Relaxed structures from a DFT study of interstitial H near the interface of Al2O3 on Al0.25Ga0.75N(0001)

They can include metastable forms and reference structures, such as a clean host or a free molecule. Learned potentials proposed many of the starting structures, and made any amorphous part.

A periodic cell (Al71Ga56H5N75O79, net moment 1 μB), relaxed in r2SCAN:
286
Lattice="11.4785 0 0 -0.4415 11.47 0 -0.3357 -0.4538 23.5157" pbc="T T T"
N 3.486 0.887 0.014
N 5.572 3.179 0.035
N 8.717 2.4 0.146
N 2.523 4 0.121
N 10.941 4.799 0.11
N 7.836 5.498 0.064
N 0.795 10.091 0.059
N 0.35 1.684 0.191
N 4.706 6.292 0.2
N 6.915 8.594 0.182
N 6.531 0.165 0.311
N 1.73 7.082 0.272
N 10.032 7.846 0.327
N 3.942 9.329 0.252
N 9.107 10.921 0.328
Al 5.17 1.458 0.723
Ga 2.176 2.179 0.719
Ga 10.469 3.009 0.741
Ga 7.344 3.721 0.682
Ga 4.316 4.465 0.761
Ga 1.212 5.255 0.799
Ga 9.564 6.002 0.807
Ga 6.533 6.765 0.778
Al 3.481 7.573 0.84
Ga 0.349 8.351 0.846
Ga 2.559 10.623 0.756
Ga 10.95 11.341 0.799
Al 8.279 0.722 0.875
Ga 8.659 9.093 0.9
Al 5.661 9.837 0.854
N 5.17 1.391 2.668
N 2.15 2.167 2.695
N 10.512 2.969 2.696
N 7.396 3.727 2.68
N 4.311 4.489 2.719
N 6.519 6.798 2.733
N 3.393 7.555 2.727
N 5.659 9.89 2.739
N 2.549 10.666 2.717
N 10.945 11.371 2.742
N 8.239 0.683 2.753
N 1.234 5.303 2.752
N 9.607 6.013 2.76
N 0.39 8.303 2.786
N 8.72 9.09 2.815
Al 6.504 0.179 3.33
Al 3.441 0.93 3.329
Ga 0.361 1.697 3.345
Ga 8.732 2.475 3.346
Ga 5.637 3.195 3.308
Ga 2.544 3.975 3.334
Ga 4.749 6.28 3.347
Ga 3.87 9.359 3.336
Ga 10.946 4.745 3.374
Ga 7.828 5.501 3.353
Al 1.678 7.042 3.368
Ga 10.065 7.805 3.377
Ga 6.948 8.578 3.403
Ga 0.802 10.112 3.384
Ga 9.162 10.891 3.387
N 6.534 0.168 5.227
N 3.41 0.891 5.25
N 0.313 1.72 5.304
N 8.786 2.474 5.306
N 5.65 3.217 5.263
N 2.544 3.974 5.288
N 10.928 4.703 5.333
N 7.813 5.542 5.307
N 4.798 6.305 5.304
N 1.665 7.031 5.266
N 10.036 7.835 5.328
N 3.849 9.374 5.286
N 0.824 10.121 5.328
N 9.179 10.835 5.34
N 6.992 8.557 5.355
Ga 8.294 0.677 5.917
Ga 5.198 1.428 5.87
Ga 2.097 2.192 5.926
Al 10.506 2.956 5.941
Ga 7.419 3.731 5.911
Ga 4.321 4.498 5.885
Ga 1.222 5.251 5.944
Ga 9.608 6.023 5.915
Al 6.532 6.801 5.905
Ga 3.432 7.569 5.904
Ga 0.349 8.323 5.93
Al 8.739 9.083 5.925
Ga 5.637 9.864 5.912
Al 2.554 10.611 5.897
Ga -0.082 -0.084 5.955
N 5.2 1.443 7.81
N 4.273 4.479 7.829
N 6.539 6.801 7.794
N 8.763 9.095 7.822
N 2.577 10.573 7.787
N -0.039 -0.049 7.915
N 8.31 0.704 7.877
N 2.063 2.225 7.92
N 10.507 2.904 7.851
N 7.447 3.698 7.866
N 1.253 5.219 7.919
N 9.622 6.011 7.857
N 3.44 7.598 7.855
N 0.354 8.312 7.88
N 5.594 9.872 7.866
Ga 3.41 0.922 8.373
Ga 5.637 3.226 8.43
Ga 4.767 6.281 8.411
Ga 6.974 8.61 8.438
Ga 6.538 0.192 8.5
Al 8.76 2.45 8.46
Al 2.573 3.968 8.492
Ga 10.909 4.718 8.501
Ga 7.847 5.52 8.465
Ga 1.683 7.045 8.499
Ga 10.065 7.789 8.502
Al 3.866 9.341 8.46
Ga 0.824 10.092 8.525
Ga 9.216 10.879 8.496
Al 0.333 1.692 8.554
H 4.484 -0.119 9.88
N 3.778 0.533 10.252
N 8.773 2.474 10.344
N 4.787 6.248 10.331
N 5.61 3.269 10.373
N 2.639 4.007 10.396
N 7.821 5.533 10.416
N 6.965 8.677 10.373
N 3.888 9.331 10.372
N 9.252 10.871 10.439
N 6.542 0.185 10.484
N 0.26 1.701 10.495
N 10.87 4.704 10.471
N 1.693 7.037 10.472
N 10.071 7.755 10.451
N 0.863 10.045 10.498
Ga 7.411 3.719 10.918
Ga 1.221 5.22 10.89
Al 4.375 4.546 10.99
Ga 6.512 6.852 10.961
Ga 3.508 7.543 10.974
Ga 8.768 9.105 10.996
Al 5.635 9.874 11.002
Ga 8.341 0.676 11.067
Ga 5.215 1.534 11.077
Al 10.439 2.952 11.058
Ga 0.341 8.258 11.139
Al 2.563 10.503 11.14
Ga -0.034 -0.164 11.187
Ga 2.018 2.278 11.204
Ga 9.544 6.011 11.175
H 8.416 0.713 12.601
O 1.121 5.059 12.718
O 6.595 7.34 12.727
O 5.339 9.895 12.735
O 7.322 3.36 12.754
O 4.733 4.76 12.751
O 3.861 7.456 12.787
O 9.067 8.97 12.825
O 4.721 2.03 12.862
O 10.379 3.026 12.883
O 2.599 10.775 12.912
O 9.002 6.115 13.01
O -0.24 10.753 12.998
O 1.797 2.554 13.127
O 0.229 7.915 13.053
Al 5.683 3.4 13.64
Al 8.154 7.655 13.557
Al 0.449 3.669 13.733
Al 5.31 8.274 13.7
Al 8.748 2.858 13.758
Al 3.973 6.015 13.819
Al 0.826 6.42 13.797
Al 4.174 10.73 13.835
Al 10.572 9.221 13.945
Al 3.288 2.207 14
Al 1.135 11.18 14.204
O 8.68 1.29 14.64
O -0.368 5.366 14.611
O 2.388 6.177 14.674
O 5.543 0.4 14.821
Al 9.32 5.71 14.801
O 6.959 8.561 14.758
O 4.141 3.572 14.853
O 5.096 6.765 14.923
O 4.236 9.299 14.868
O 3.089 0.711 14.991
O 9.593 7.602 14.995
O 0.429 0.808 15.096
O 6.678 2.92 15.096
O 9.019 3.959 15.066
O 0.748 9.666 15.13
O 9.466 10.203 15.122
Al 10.156 0.457 15.281
Al 7.037 1.093 15.448
O 0.804 3.388 15.462
O 7.515 5.853 15.53
Al 7.993 9.549 15.849
Al 6.502 7.236 16.016
Al 7.489 4.145 16.195
Al 4.5 0.764 16.355
Al -0.142 4.755 16.373
Al 2.333 6.36 16.443
O 7.26 11.018 16.422
Al 0.528 1.945 16.58
Al 4.339 3.88 16.599
Al 4.019 9.034 16.56
O 2.501 8.111 16.744
O 10.288 1.291 16.807
O 9.73 5.699 16.835
Al 0.98 9.132 16.782
O 0.715 6.163 16.904
Al 9.64 7.484 16.914
O 6.136 1.347 17.045
O 7.977 8.176 16.988
O 3.799 2.279 17.13
O 5.919 4.436 17.239
O 5.3 7.95 17.224
O 3.251 5.125 17.305
O 10.796 8.793 17.304
O 3.938 10.669 17.294
O -0.243 3.422 17.594
O 8.469 3.712 17.683
Al 7.147 0.299 17.944
O 1.496 1.341 18.014
Al 9.59 2.396 17.979
O 1.561 9.822 18.37
Al 9.062 5.259 18.574
O 8.464 1.118 18.673
Al 3.247 2.241 18.812
O 9.717 7.132 18.875
Al 5.056 7.586 18.946
Al 10.262 9.211 18.983
Al 1.506 -0.075 19.112
Al 5.876 4.552 19.063
O 5.885 10.709 19.091
O 2.088 3.6 19.221
O 8.665 10.027 19.207
Al 4.069 10.577 19.215
O -0.646 10.927 19.189
Al 2.911 5.226 19.254
O 4.634 5.925 19.315
O 3.733 8.737 19.262
Al 0.26 3.364 19.36
O 1.677 6.569 19.368
O 3.388 0.534 19.473
O 10.537 2.063 19.51
O 4.771 3.196 19.529
O 10.622 4.852 19.526
Al 1.937 8.374 19.527
Al 9.829 0.391 19.571
O 7.512 5.136 19.582
Al -0.189 6.584 19.702
Al 7.093 9.606 19.722
O 6.488 8.01 19.803
O 0.113 8.439 19.955
O 1.57 -0.338 21.025
O 6.698 1.991 21.214
O 0.532 3.527 21.231
O 3.027 5.043 21.18
O 3.973 10.534 21.191
O 9.274 0.523 21.296
O 2.04 8.593 21.347
O 3.391 2.206 21.431
Al 5.211 2.85 21.416
O 5.778 4.676 21.419
O 8.916 3.769 21.472
Al 7.575 5.048 21.518
O 10.816 6.301 21.469
O 7.216 9.677 21.494
Al 3.172 0.38 21.551
O 8.009 6.844 21.605
O 4.811 7.56 21.595
O 10.005 9.198 21.616
Al 0.462 9.52 21.627
Al 10.575 4.474 21.707
Al 8.318 2.037 21.764
Al 2.226 3.557 21.756
Al 4.456 5.814 21.848
Al 6.613 7.991 21.753
Al 3.661 8.925 21.904
Al 9.617 7.463 22.017
Al 8.729 10.392 22.027
H 0.011 1.208 22.684
H 6.224 -0.306 22.801
H 1.358 6.649 22.767

A periodic cell (Al71Ga56H5N75O79, charge -1), relaxed in r2SCAN:
286
Lattice="11.4785 0 0 -0.4415 11.47 0 -0.3357 -0.4538 23.5157" pbc="T T T"
N 3.485 0.884 0.01
N 5.571 3.178 0.026
N 8.718 2.397 0.141
N 2.522 3.998 0.119
N 10.946 4.794 0.107
N 7.84 5.496 0.058
N 0.796 10.088 0.054
N 0.351 1.681 0.185
N 4.705 6.29 0.196
N 6.915 8.593 0.175
N 3.944 9.326 0.249
N 6.53 0.163 0.303
N 1.732 7.079 0.276
N 10.038 7.842 0.317
N 9.11 10.918 0.32
Al 5.168 1.457 0.722
Ga 2.174 2.178 0.724
Ga 10.471 3.005 0.745
Ga 7.344 3.72 0.683
Ga 4.315 4.465 0.765
Ga 1.214 5.252 0.81
Ga 9.569 5.998 0.807
Ga 6.532 6.764 0.778
Al 3.482 7.571 0.848
Ga 2.561 10.62 0.758
Ga 10.954 11.339 0.8
Al 8.278 0.717 0.872
Ga 0.351 8.35 0.851
Ga 8.662 9.087 0.893
Al 5.66 9.835 0.856
N 8.235 0.679 2.744
N 5.161 1.392 2.658
N 2.142 2.169 2.693
N 10.51 2.968 2.692
N 7.39 3.729 2.671
N 4.306 4.491 2.717
N 6.512 6.803 2.726
N 3.392 7.558 2.732
N 5.654 9.891 2.736
N 2.547 10.663 2.712
N 10.948 11.37 2.737
N 1.232 5.301 2.759
N 9.611 6.01 2.753
N 0.39 8.303 2.788
N 8.718 9.082 2.803
Al 6.495 0.183 3.333
Al 3.431 0.929 3.329
Ga 8.727 2.474 3.345
Ga 5.63 3.194 3.314
Ga 7.826 5.509 3.347
Ga 0.354 1.698 3.359
Ga 2.544 3.973 3.351
Ga 10.942 4.739 3.388
Ga 4.746 6.279 3.36
Al 1.678 7.042 3.381
Ga 10.064 7.803 3.382
Ga 6.943 8.583 3.41
Ga 3.868 9.363 3.355
Ga 0.804 10.113 3.396
Ga 9.163 10.884 3.378
N 6.515 0.181 5.221
N 3.382 0.89 5.232
N 0.297 1.722 5.314
N 8.773 2.475 5.287
N 5.64 3.214 5.257
N 2.543 3.972 5.3
N 10.921 4.694 5.344
N 7.811 5.567 5.285
N 4.793 6.31 5.312
N 1.665 7.03 5.276
N 10.037 7.833 5.327
N 3.842 9.387 5.302
N 0.826 10.12 5.337
N 9.185 10.82 5.314
N 6.984 8.572 5.354
Ga 8.295 0.665 5.897
Ga 5.159 1.427 5.884
Ga 7.414 3.751 5.89
Ga 4.326 4.495 5.916
Ga 9.603 6.022 5.923
Al 6.527 6.815 5.912
Ga 3.432 7.58 5.926
Ga 0.347 8.322 5.94
Al 8.736 9.081 5.928
Ga 5.635 9.889 5.945
Al 2.549 10.629 5.926
Ga 11.387 -0.088 5.96
Ga 2.086 2.187 5.95
Al 10.475 2.947 5.975
Ga 1.218 5.246 5.96
N 8.362 0.631 7.809
N 5.081 1.434 7.797
N 7.455 3.794 7.801
N 4.289 4.476 7.85
N 6.529 6.835 7.797
N 8.764 9.076 7.823
N 2.564 10.594 7.825
N -0.037 -0.063 7.917
N 2.029 2.23 7.926
N 10.443 2.885 7.881
N 1.249 5.216 7.933
N 9.633 6.018 7.862
N 3.44 7.624 7.876
N 0.355 8.31 7.888
N 5.594 9.92 7.886
Ga 4.765 6.283 8.415
Ga 6.955 8.647 8.44
Ga 6.544 0.325 8.547
Ga 3.374 0.919 8.498
Al 0.298 1.691 8.542
Al 8.595 2.4 8.514
Ga 5.71 3.167 8.472
Al 2.584 3.963 8.48
Ga 10.888 4.689 8.505
Ga 7.844 5.551 8.452
Ga 1.685 7.044 8.506
Ga 10.066 7.786 8.506
Al 3.875 9.39 8.476
Ga 0.818 10.088 8.536
Ga 9.216 10.863 8.482
H 6.989 1.961 9.112
N 4.763 6.286 10.341
N 8.818 2.474 10.416
N 5.576 3.299 10.427
N 2.644 3.984 10.397
N 7.813 5.529 10.412
N 6.942 8.685 10.382
N 3.852 9.409 10.38
N 9.217 10.879 10.439
N 6.453 0.164 10.541
N 3.375 0.89 10.481
N 0.312 1.678 10.501
N 10.88 4.7 10.487
N 1.691 7.028 10.487
N 10.064 7.757 10.458
N 0.855 10.045 10.508
Ga 7.402 3.698 10.922
Ga 1.23 5.201 10.89
Ga 5.139 1.515 11.038
Al 4.366 4.576 10.998
Ga 6.506 6.854 10.953
Ga 3.491 7.597 10.977
Ga 8.747 9.108 10.992
Al 5.595 9.883 11.004
Ga 8.281 0.684 11.085
Ga 2.094 2.225 11.055
Al 10.483 2.934 11.062
Ga 0.34 8.258 11.14
Al 2.558 10.604 11.114
Ga -0.062 -0.183 11.176
Ga 9.536 6.003 11.164
H 8.373 0.661 12.621
O 1.166 4.993 12.732
O 6.589 7.318 12.731
O 5.337 9.862 12.748
O 7.342 3.376 12.774
O 4.723 4.769 12.765
O 3.851 7.462 12.792
O 9.06 8.959 12.824
O 4.739 2.022 12.873
O 10.434 2.978 12.897
O 2.598 10.793 12.92
O 1.88 2.42 12.992
O 9.006 6.107 13.01
O -0.244 10.728 12.992
O 0.23 7.884 13.055
Al 8.149 7.641 13.548
Al 5.689 3.398 13.623
Al 8.779 2.852 13.741
Al 0.54 3.55 13.67
Al 5.31 8.26 13.7
Al 3.965 6.018 13.82
Al 0.828 6.378 13.784
Al 4.179 10.707 13.829
Al 10.568 9.2 13.934
Al 3.325 2.171 13.993
Al 1.141 11.168 14.187
O 8.681 1.295 14.643
O -0.368 5.378 14.622
O 2.385 6.174 14.678
O 5.535 0.382 14.825
Al 9.327 5.704 14.794
O 6.957 8.547 14.759
O 4.125 3.559 14.852
O 5.09 6.757 14.931
O 4.23 9.286 14.876
O 3.079 0.712 15.022
O 9.585 7.602 14.995
O 0.427 0.814 15.052
O 6.656 2.915 15.106
O 9.023 3.951 15.059
O 0.757 9.667 15.132
O 9.471 10.194 15.116
Al 10.159 0.448 15.259
Al 7.03 1.092 15.437
O 0.859 3.362 15.41
O 7.517 5.845 15.534
Al 7.997 9.538 15.838
Al 6.501 7.227 16.014
Al 7.492 4.134 16.184
Al -0.126 4.74 16.337
Al 4.495 0.753 16.356
Al 2.336 6.346 16.445
O 7.261 11.005 16.408
Al 0.55 1.927 16.551
Al 4.349 3.869 16.59
Al 4.018 9.022 16.565
O 10.31 1.265 16.792
O 9.736 5.694 16.831
O 2.499 8.097 16.754
Al 0.986 9.13 16.779
O 0.732 6.119 16.934
Al 9.639 7.477 16.907
O 6.138 1.332 17.044
O 7.979 8.173 16.99
O 3.814 2.274 17.141
O 5.926 4.427 17.242
O 5.302 7.942 17.227
O 3.268 5.12 17.305
O 10.805 8.778 17.301
O 3.941 10.657 17.301
O -0.222 3.402 17.55
O 8.481 3.697 17.671
Al 7.156 0.283 17.931
O 1.502 1.323 17.994
Al 9.604 2.379 17.951
O 1.567 9.815 18.37
Al 9.072 5.246 18.557
O 8.476 1.105 18.653
Al 3.268 2.238 18.82
O 9.721 7.129 18.873
Al 5.061 7.578 18.948
Al 10.267 9.197 18.98
Al 1.512 -0.081 19.105
Al 5.885 4.546 19.062
O 5.893 10.701 19.089
O 2.096 3.591 19.207
Al 2.92 5.218 19.247
O 8.672 10.019 19.2
Al 4.076 10.571 19.215
O -0.64 10.915 19.186
Al 0.269 3.36 19.332
O 4.643 5.918 19.317
O 3.739 8.731 19.264
O 1.691 6.563 19.373
O 3.394 0.529 19.472
O 10.548 2.057 19.484
O 4.781 3.191 19.535
O 10.637 4.842 19.492
Al 1.943 8.367 19.525
Al 9.837 0.385 19.559
O 7.524 5.125 19.576
Al -0.181 6.572 19.685
Al 7.101 9.597 19.716
O 6.494 8.003 19.802
O 0.12 8.427 19.951
O 1.574 -0.342 21.02
O 6.704 1.991 21.21
O 0.537 3.521 21.214
O 3.034 5.032 21.175
O 3.977 10.53 21.189
O 9.281 0.521 21.285
O 2.044 8.591 21.345
O 3.391 2.201 21.425
Al 5.217 2.849 21.425
O 5.787 4.676 21.416
O 8.926 3.763 21.465
Al 7.583 5.045 21.515
O 10.816 6.285 21.452
O 7.224 9.673 21.487
Al 3.173 0.375 21.551
O 8.014 6.841 21.599
O 4.814 7.557 21.589
O 10.01 9.193 21.606
Al 0.467 9.516 21.625
Al 10.585 4.462 21.71
Al 8.324 2.034 21.763
Al 2.226 3.551 21.757
Al 4.459 5.81 21.846
Al 6.617 7.988 21.752
Al 3.665 8.921 21.904
Al 9.625 7.455 22.008
Al 8.736 10.39 22.021
H 0.013 1.206 22.679
H 6.221 -0.309 22.793
H 1.361 6.643 22.77

A periodic cell (Al71Ga56H5N75O79, charge -1), relaxed in r2SCAN:
286
Lattice="11.4785 0 0 -0.4415 11.47 0 -0.3357 -0.4538 23.5157" pbc="T T T"
N 3.487 0.889 0.012
N 5.576 3.179 0.033
N 8.72 2.399 0.144
N 2.524 4 0.117
N 10.948 4.797 0.102
N 7.842 5.497 0.058
N 0.795 10.095 0.055
N 0.353 1.683 0.189
N 4.71 6.292 0.186
N 6.919 8.596 0.177
N 3.944 9.334 0.244
N 6.532 0.165 0.308
N 1.733 7.082 0.268
N 10.039 7.844 0.318
N 9.108 10.923 0.319
Al 5.17 1.459 0.722
Ga 2.179 2.18 0.721
Ga 10.474 3.008 0.74
Ga 7.346 3.72 0.681
Ga 4.319 4.467 0.757
Ga 1.217 5.255 0.8
Ga 9.57 6 0.802
Ga 6.535 6.764 0.771
Al 3.486 7.574 0.833
Ga 0.353 8.353 0.844
Ga 2.561 10.625 0.753
Ga 10.951 11.34 0.799
Al 8.279 0.72 0.875
Ga 8.664 9.091 0.892
Al 5.661 9.836 0.852
N 5.17 1.384 2.665
N 2.152 2.161 2.694
N 10.516 2.963 2.694
N 7.396 3.718 2.677
N 4.314 4.482 2.716
N 6.521 6.788 2.726
N 3.397 7.55 2.721
N 5.659 9.883 2.737
N 2.55 10.661 2.713
N 10.949 11.364 2.741
N 8.239 0.675 2.751
N 1.239 5.297 2.752
N 9.612 6.004 2.755
N 0.395 8.298 2.784
N 8.725 9.081 2.806
Al 6.501 0.173 3.335
Al 3.442 0.922 3.334
Ga 8.735 2.469 3.347
Ga 5.637 3.185 3.315
Ga 2.549 3.968 3.342
Ga 4.75 6.273 3.35
Ga 3.867 9.354 3.342
Ga 0.365 1.69 3.35
Ga 10.951 4.738 3.377
Ga 7.831 5.491 3.353
Al 1.684 7.036 3.371
Ga 10.07 7.796 3.377
Ga 6.951 8.568 3.398
Ga 0.809 10.106 3.394
Ga 9.165 10.881 3.385
N 6.526 0.157 5.231
N 3.407 0.878 5.246
N 0.319 1.706 5.306
N 8.791 2.464 5.3
N 5.649 3.194 5.269
N 2.551 3.961 5.293
N 10.935 4.69 5.334
N 7.816 5.521 5.304
N 4.798 6.293 5.305
N 1.671 7.02 5.268
N 10.042 7.818 5.326
N 6.996 8.538 5.344
N 3.842 9.368 5.288
N 0.833 10.109 5.337
N 9.183 10.817 5.331
Ga 8.297 0.662 5.908
Ga 5.179 1.408 5.901
Ga 2.106 2.175 5.949
Al 10.511 2.941 5.944
Ga 7.416 3.71 5.922
Ga 4.329 4.482 5.901
Ga 9.611 6.005 5.921
Al 6.536 6.782 5.906
Ga 3.436 7.564 5.92
Ga 0.354 8.31 5.94
Al 8.741 9.065 5.924
Ga 5.637 9.842 5.91
Al 2.56 10.614 5.93
Ga -0.081 -0.099 5.959
Ga 1.232 5.239 5.953
N 8.316 0.682 7.849
N 5.17 1.405 7.839
N 4.287 4.458 7.84
N 6.545 6.769 7.786
N 8.765 9.069 7.814
N 5.595 9.829 7.847
N 2.583 10.582 7.827
N -0.04 -0.073 7.913
N 2.071 2.209 7.92
N 10.512 2.885 7.851
N 7.441 3.663 7.871
N 1.266 5.206 7.925
N 9.626 5.985 7.861
N 3.445 7.599 7.867
N 0.359 8.295 7.885
Ga 4.77 6.269 8.42
Ga 6.975 8.576 8.438
Ga 6.532 0.154 8.474
Ga 3.41 0.9 8.535
Al 0.345 1.668 8.544
Al 8.763 2.418 8.455
Ga 5.633 3.175 8.479
Al 2.587 3.948 8.492
Ga 10.922 4.697 8.508
Ga 7.847 5.486 8.473
Ga 1.694 7.035 8.517
Ga 10.068 7.767 8.508
Al 3.868 9.352 8.492
Ga 0.828 10.075 8.547
Ga 9.209 10.856 8.488
N 8.796 2.431 10.336
N 4.777 6.238 10.327
N 6.541 0.13 10.376
N 5.605 3.17 10.413
N 2.664 3.968 10.403
N 7.824 5.479 10.418
N 6.963 8.62 10.363
N 3.865 9.385 10.392
N 9.241 10.84 10.428
N 3.342 0.872 10.482
N 0.308 1.664 10.488
N 10.895 4.672 10.477
N 1.705 7.016 10.484
N 10.076 7.724 10.454
N 0.867 10.025 10.508
Ga 7.403 3.651 10.907
Ga 1.252 5.191 10.899
Ga 8.294 0.633 11.031
Al 10.467 2.907 11.036
Al 4.413 4.511 11.006
Ga 6.51 6.802 10.979
Ga 3.515 7.555 11.019
Ga 8.755 9.07 10.992
Al 5.638 9.862 10.973
Ga 2.091 2.219 11.084
Ga 0.351 8.244 11.145
Ga -0.048 -0.201 11.173
Ga 5.117 1.368 11.183
Ga 9.547 5.974 11.174
Al 2.566 10.591 11.16
H 5.125 0.209 12.319
H 8.347 0.659 12.57
O 4.858 4.856 12.716
O 1.158 5.038 12.734
O 5.467 9.66 12.703
O 7.351 3.338 12.756
O 6.619 7.21 12.755
O 3.834 7.351 12.825
O 9.06 8.941 12.82
O 4.567 2.314 12.908
O 10.393 2.995 12.865
O 1.79 2.482 12.985
O 9.041 6.087 13.014
O -0.26 10.745 12.983
O 2.553 10.732 12.971
O 0.224 7.906 13.058
Al 5.706 3.487 13.588
Al 8.159 7.618 13.556
Al 4.306 10.698 13.642
Al 8.776 2.851 13.728
Al 0.474 3.616 13.674
Al 5.301 8.153 13.696
Al 0.821 6.411 13.799
Al 3.949 5.883 13.907
Al 10.569 9.228 13.93
Al 3.217 2.379 14.049
Al 1.593 -0.26 14.181
O 8.628 1.304 14.629
O -0.368 5.344 14.613
O 2.343 6.218 14.714
O 5.485 0.402 14.782
O 3.982 3.91 14.843
Al 9.325 5.691 14.811
O 6.969 8.505 14.759
O 4.271 9.307 14.804
O 0.376 0.83 15.023
O 2.99 0.902 15.048
O 5.075 6.726 14.971
O 9.604 7.588 14.999
O 6.55 2.972 15.111
O 8.988 3.937 15.056
O 0.736 9.717 15.141
O 9.444 10.197 15.104
Al 10.118 0.453 15.251
Al 6.971 1.106 15.406
O 0.872 3.374 15.405
O 7.523 5.851 15.534
Al 7.973 9.534 15.829
Al 6.497 7.223 16.025
Al 7.461 4.149 16.187
Al 4.441 0.793 16.286
Al -0.11 4.753 16.349
O 7.227 11.005 16.382
Al 0.542 1.928 16.519
Al 2.311 6.408 16.467
Al 4.024 9.065 16.485
Al 4.331 3.992 16.591
O 2.496 8.155 16.742
O 10.289 1.28 16.779
O 9.735 5.69 16.823
Al 0.982 9.178 16.779
Al 9.648 7.483 16.901
O 6.108 1.344 17.014
O 0.706 6.156 16.95
O 7.985 8.18 16.997
O 3.826 2.369 17.089
O 5.293 7.987 17.217
O 5.917 4.502 17.26
O 10.805 8.797 17.302
O 3.905 10.691 17.254
O 3.249 5.205 17.355
O -0.229 3.409 17.541
O 8.459 3.708 17.669
Al 7.129 0.297 17.897
Al 9.585 2.389 17.938
O 1.506 1.344 17.969
O 1.56 9.845 18.382
O 8.455 1.106 18.634
Al 9.068 5.254 18.552
Al 3.265 2.269 18.765
O 9.72 7.128 18.863
Al 5.046 7.61 18.932
Al 10.262 9.221 18.97
Al 1.504 -0.048 19.1
Al 5.878 4.577 19.081
O 5.871 10.714 19.062
O 2.092 3.608 19.203
O 8.666 10.031 19.215
Al 4.049 10.593 19.169
O -0.649 10.942 19.176
Al 0.263 3.363 19.321
Al 2.908 5.248 19.257
O 3.725 8.754 19.274
O 3.388 0.565 19.449
O 4.639 5.952 19.355
O 1.679 6.59 19.385
Al 9.818 0.397 19.549
O 10.528 2.07 19.473
O 4.777 3.21 19.529
O 10.635 4.847 19.495
Al 1.931 8.394 19.528
O 7.528 5.138 19.584
Al -0.187 6.586 19.679
Al 7.082 9.621 19.708
O 6.48 8.024 19.797
O 0.106 8.45 19.952
O 1.567 -0.316 21.017
O 6.702 1.997 21.212
O 0.534 3.517 21.211
O 3.023 5.045 21.18
O 3.967 10.555 21.179
O 9.276 0.532 21.282
O 2.034 8.613 21.348
O 3.399 2.213 21.438
Al 5.213 2.854 21.409
O 5.787 4.681 21.412
O 10.812 6.294 21.45
Al 3.173 0.393 21.544
O 8.924 3.769 21.468
Al 7.585 5.054 21.512
O 7.208 9.692 21.485
O 8.008 6.854 21.6
O 4.812 7.576 21.6
O 10.004 9.204 21.617
Al 0.459 9.535 21.621
Al 10.585 4.468 21.696
Al 6.612 8.003 21.743
Al 8.322 2.042 21.762
Al 2.226 3.556 21.75
Al 4.459 5.825 21.827
Al 3.662 8.944 21.89
Al 9.622 7.464 22.006
Al 8.727 10.4 22.015
H 0.016 1.206 22.683
H 6.224 -0.306 22.798
H 1.36 6.647 22.763
